Relaxed structures: I4mm BaSrTi2O6(100) [perovskite (110)] on F-43m GaN(110)

1 cell of BaSrTi2O6(100) on 3 of GaN(110), with [010] along [1-1-2]; the film is strained by −1.2% and −1.8% in the plane and +1.3% along its normal. The learned potential PET-MAD placed the film on the substrate, for up to three pairs of terminations. DFT then relaxed up to 6 Å on each side of the interface, with the rest of the substrate held and the rest of the film rigid, and the same atoms of each slab alone.

The strained slab of I4mm BaSrTi2O6(100) [perovskite (110)] alone (7 Ba, 42 O, 7 Sr and 14 Ti atoms), relaxed in r2SCAN+rVV10:
70
Lattice="3.1795 4.4965 0 -6.359 4.4965 0 0 0 33.6" pbc="T T F"
O 0.588 3.411 7.245
O -3.745 3.562 7.24
Ba -4.747 5.738 8.161
O -3.165 7.991 8.235
Sr -1.577 3.496 8.43
Ti 1.448 4.409 8.396
O 0.022 5.745 8.402
Ti -1.42 7.063 8.4
O -0.678 1.367 9.624
O -2.459 5.619 9.62
O -4.093 3.452 9.908
O 0.945 3.547 9.912
Ti -0.009 2.295 11.14
O -1.572 3.499 11.129
Ti -3.152 4.652 11.156
Ba 0.017 5.74 11.185
O -4.739 5.763 11.177
Sr -3.162 7.98 11.191
O -0.775 1.232 12.516
O -2.351 5.78 12.534
O -3.924 3.523 12.607
O 0.781 3.506 12.63
Sr -1.569 3.464 13.978
Ti 1.603 4.562 13.982
Ba -4.748 5.726 13.973
O 0.038 5.796 13.959
Ti -1.575 6.809 13.982
O -3.158 8.022 13.955
O -0.766 1.272 15.381
O -3.955 3.522 15.385
O 0.82 3.524 15.356
O -2.352 5.77 15.358
Ti 0.015 2.313 16.807
O -1.568 3.525 16.779
Ti -3.167 4.562 16.807
Ba 0.021 5.726 16.797
O -4.731 5.796 16.784
Sr -3.158 7.96 16.803
O -0.762 1.273 18.183
O -3.95 3.524 18.18
O 0.815 3.522 18.209
O -2.356 5.769 18.206
Sr -1.569 3.464 19.627
Ti 1.603 4.562 19.631
Ba -4.748 5.726 19.622
O 0.038 5.796 19.608
Ti -1.575 6.809 19.631
O -3.158 8.022 19.604
O -0.766 1.272 21.03
O -3.955 3.522 21.034
O 0.82 3.524 21.005
O -2.352 5.77 21.007
Ti 0.067 2.379 22.448
Ba 0.024 5.739 22.403
O -4.736 5.782 22.41
Sr -3.153 7.983 22.396
O -1.572 3.509 22.459
Ti -3.211 4.564 22.46
O -0.757 1.124 23.705
O -2.367 5.87 23.698
O 0.733 3.383 23.974
O -3.897 3.632 23.952
Sr -1.572 3.484 25.166
Ti 1.744 4.829 25.19
O 0.023 5.769 25.182
Ti -1.714 6.642 25.195
O -3.16 7.99 25.362
Ba -4.758 5.755 25.474
O -0.794 1.452 26.378
O -2.361 5.505 26.363
